Relaxed point defects in TiNb3Al8 (P4/mmm)

Each is one defect in a periodic cell, named by the atoms that it adds and removes. Nearby atoms may have rearranged, and its site needn't be the most stable one. Unless it was free, the lattice is the bulk crystal's, which may come from another functional.

One interstitial H atom (Al32HNb12Ti4), relaxed in r2SCAN with the lattice free:
49
Lattice="-3.8933 -3.898 0 -7.7867 0 0 19.4667 0 -25.3254" pbc="T T T"
Al 11.68 -1.95 -23.287
Al 15.573 -1.95 -23.287
Al 13.627 -0.001 -23.283
Al 17.52 -0.001 -23.228
Al 11.685 -0.001 -21.183
Al 15.569 -0.001 -21.183
Nb 9.733 -1.95 -21.144
Nb 13.627 -1.949 -21.144
Al 7.787 -1.95 -19.028
Al 11.68 -1.95 -19.028
Al 9.733 -0.001 -19.028
Al 13.627 -0.001 -19.029
Al 5.84 -1.95 -16.896
Al 9.733 -1.95 -16.896
Nb 7.787 -0.001 -16.884
Nb 11.68 -0.001 -16.884
Al 3.893 -1.95 -14.786
Al 7.787 -1.95 -14.786
Al 5.84 -0.001 -14.786
Al 9.733 -0.001 -14.786
Nb 1.947 -1.95 -12.678
Nb 5.84 -1.95 -12.678
Nb 3.893 -0.001 -12.678
Nb 7.787 -0.001 -12.678
Al 0 -1.95 -10.571
Al 3.893 -1.95 -10.571
Al 1.947 -0.001 -10.57
Al 5.84 -0.001 -10.57
Al -1.947 -1.95 -8.46
Al 1.947 -1.95 -8.46
Nb 0 -0.001 -8.472
Nb 3.893 -0.001 -8.472
Al -3.893 -1.95 -6.328
Al 0 -1.95 -6.328
Al -1.947 -0.001 -6.329
Al 1.947 -0.001 -6.327
Nb -5.84 -1.949 -4.212
Nb -1.947 -1.95 -4.212
Al -3.898 -0.001 -4.174
Al 0.005 -0.001 -4.174
Al -7.787 -1.95 -2.07
Al -3.893 -1.95 -2.07
Al -5.84 -0.001 -2.073
Al -1.947 -0.001 -2.128
Ti -9.733 -1.965 -0.015
Ti -5.84 -1.935 -0.015
Ti -3.895 -0.001 -0.015
H -1.947 -0.001 -0.015
Ti 0.001 -0.001 -0.015
